Relaxed surfaces of Y2GeWO8 (I-4m2)

Miller indices refer to the conventional cell with roughly a = 7.2 Å, c = 6.4 Å. A slab's termination, or an adsorbate's site, needn't be the most stable one. Unless it was free, the lattice is the bulk crystal's, which may come from another functional.

A (110) slab (6 Ge, 48 O, 6 W and 12 Y atoms), relaxed in r2SCAN:
72
Lattice="6.4601 0 0 0 10.1245 0 0 0 30.4867" pbc="T T F"
O 4.611 0.708 6.727
O 1.849 9.416 6.727
Ge 3.23 0 7.467
Y 0 0 7.736
O 2.18 0.935 8.643
O 4.28 9.189 8.643
O 6.374 1.811 9.081
O 0.086 8.313 9.081
O 2.749 3.501 9.247
O 3.711 6.624 9.247
W 1.61 2.346 9.887
W 4.85 7.779 9.887
Y 4.794 2.555 10.482
Y 1.666 7.57 10.482
O 0.487 3.386 10.958
O 5.973 6.739 10.958
O 2.689 1.629 11.158
O 3.771 8.495 11.158
O 5.27 0.901 11.812
O 4.439 4.192 11.82
O 2.021 5.932 11.82
O 1.19 9.223 11.812
Y 0 5.062 12.582
Y 3.23 0 12.698
Ge 0 0 12.778
Ge 3.23 5.062 12.778
O 1.151 0.945 13.692
O 2.088 4.087 13.67
O 4.372 6.037 13.67
O 5.309 9.179 13.692
O 3.733 1.565 14.288
O 5.976 3.487 14.255
O 0.484 6.637 14.255
O 2.727 8.559 14.288
Y 1.625 2.531 15.243
W 4.865 2.531 15.243
W 1.595 7.593 15.243
Y 4.835 7.593 15.243
O 5.976 1.575 16.232
O 3.733 3.497 16.199
O 2.727 6.628 16.199
O 0.484 8.549 16.232
O 2.088 0.975 16.817
O 1.151 4.117 16.795
O 5.309 6.007 16.795
O 4.372 9.149 16.817
Ge 3.23 0 17.709
Ge 0 5.062 17.709
Y 3.23 5.062 17.789
Y 0 0 17.904
O 4.439 0.87 18.666
O 5.27 4.161 18.674
O 1.19 5.963 18.674
O 2.021 9.254 18.666
O 2.689 3.433 19.328
O 3.771 6.691 19.328
O 0.487 1.677 19.528
O 5.973 8.448 19.528
Y 4.794 2.507 20.005
Y 1.666 7.617 20.005
W 1.61 2.717 20.6
W 4.85 7.408 20.6
O 2.749 1.561 21.239
O 3.711 8.563 21.239
O 6.374 3.251 21.406
O 0.086 6.874 21.406
O 2.18 4.127 21.844
O 4.28 5.997 21.844
Y 0 5.062 22.75
Ge 3.23 5.062 23.019
O 4.611 4.354 23.76
O 1.849 5.771 23.76

A (101) slab (3 Ge, 24 O, 3 W and 6 Y atoms), relaxed in r2SCAN with the first 12 atoms held:
36
Lattice="6.0049 0 0 -1.7374 5.7481 0 0 0 28.4893" pbc="T T F"
Y -1.265 5.397 12.446
O 2.055 1.273 12.782
O 3.644 3.412 12.782
O 0.668 3.962 13.096
O 4.894 0.825 13.615
Ge 3.475 1.878 13.645
W 0.472 4.108 14.844
O -0.944 5.159 14.908
O 3.306 2.004 15.401
O 0.277 2.569 15.686
O 1.889 4.74 15.686
Y 5.212 0.589 16.043
Y 2.94 2.276 7.962
O 2.11 0.279 8.129
O 4.611 3.648 8.129
O 4.946 0.786 8.257
Ge -0.045 4.492 8.845
O 1.403 3.417 8.852
W 4.794 0.899 9.982
O 3.366 1.959 10.181
O -0.149 4.569 10.635
O 0.218 1.517 10.85
O 2.879 5.1 10.85
Y 1.723 3.179 11.205
Y 2.302 2.749 17.157
O 1.137 0.838 17.498
O 3.794 4.418 17.498
O 4.178 1.356 18.205
O 0.652 3.974 18.273
Ge -0.807 5.057 18.308
W 4 1.488 19.982
O -0.933 5.151 20.043
O 2.577 2.545 20.126
Y 0.754 3.898 20.423
O -0.639 2.236 20.829
O 1.942 5.713 20.829

A (100) slab (3 Ge, 24 O, 3 W and 6 Y atoms), relaxed in r2SCAN:
36
Lattice="6.4601 0 0 0 7.1591 0 0 0 25.1633" pbc="T T F"
O 0.385 0 7.592
O 1.304 3.58 7.825
O 2.787 1.32 8.811
O 2.787 5.839 8.811
W 1.583 0 8.854
O 5.261 2.249 8.942
O 5.261 4.91 8.942
Y 3.155 3.58 8.998
Ge 6.459 3.58 8.972
Y 4.871 0 9.155
O 0.532 0 10.3
O 1.062 3.58 10.42
O 3.704 3.58 11.225
O 4.429 0 11.268
Y 0.095 0 12.582
Ge 3.25 0 12.582
O 2.095 1.326 12.582
O 5.954 2.207 12.582
Y 1.604 3.58 12.582
W 4.842 3.58 12.582
O 5.954 4.952 12.582
O 2.095 5.833 12.582
O 4.429 0 13.896
O 3.704 3.58 13.938
O 1.062 3.58 14.743
O 0.532 0 14.863
Y 4.871 0 16.009
O 5.261 2.249 16.221
Y 3.155 3.58 16.166
Ge 6.459 3.58 16.192
O 5.261 4.91 16.221
W 1.583 0 16.31
O 2.787 1.32 16.353
O 2.787 5.839 16.353
O 1.304 3.58 17.339
O 0.385 0 17.571

A (310) slab (5 Ge, 40 O, 5 W and 10 Y atoms), relaxed in r2SCAN with the first 25 atoms held:
60
Lattice="6.4601 0 0 -3.23 11.3195 0 0 0 28.0344" pbc="T T F"
O 2.75 4.679 11.882
O -2.068 10.898 12.178
W 1.615 3.396 12.31
Y 4.845 3.396 12.31
O 1.162 7.213 12.442
O 2.75 2.113 12.738
O 5.298 1.264 13.021
O 3.71 7.496 13.291
Ge 0 0 13.442
Y 3.23 0 13.442
O 0.48 3.823 13.593
O 2.068 10.055 13.863
O -0.48 9.206 14.146
O 4.392 4.106 14.442
W -1.615 7.924 14.574
Y 1.615 7.924 14.574
O 1.162 0.421 14.706
O -0.48 6.641 15.001
O 2.068 5.792 15.284
O 3.71 0.704 15.555
Y 0 4.528 15.706
Ge 3.23 4.528 15.706
O 3.71 8.351 15.857
O 2.068 3.264 16.127
O -0.48 2.415 16.41
O 4.593 2.117 7.651
O 1.815 2.618 8.515
O 0.561 9.26 8.848
Ge 3.368 2.011 8.874
Y -0.213 2.262 8.937
O 6.117 0.07 9.41
O 3.17 0.318 9.433
W 1.489 10.238 9.929
O 1.286 6.357 10.001
O 4.317 2.725 10.245
Y -1.599 10.054 10.229
O 2.79 9.025 10.429
O -1.26 7.92 10.713
O 0.479 2.899 11.061
Ge 0.016 6.735 11.124
Y 3.094 6.851 11.104
O 0.522 10.275 11.467
O -1.112 5.458 11.603
Y 1.621 1.096 16.647
O 1.08 8.659 16.672
W 4.797 1.172 16.884
O 4.395 4.972 16.992
O 2.776 11.288 17.423
O -1.21 10.397 17.619
O 0.505 5.114 17.936
Y 3.082 9.099 17.929
Ge -0.002 9.16 17.999
O 3.659 1.663 18.105
O -1.221 7.897 18.438
O 2.711 6.983 18.843
Y -1.635 5.87 18.868
O 1.274 9.491 19.126
W 1.584 5.642 19.276
O 2.83 4.508 19.786
O 0.292 5.965 20.439
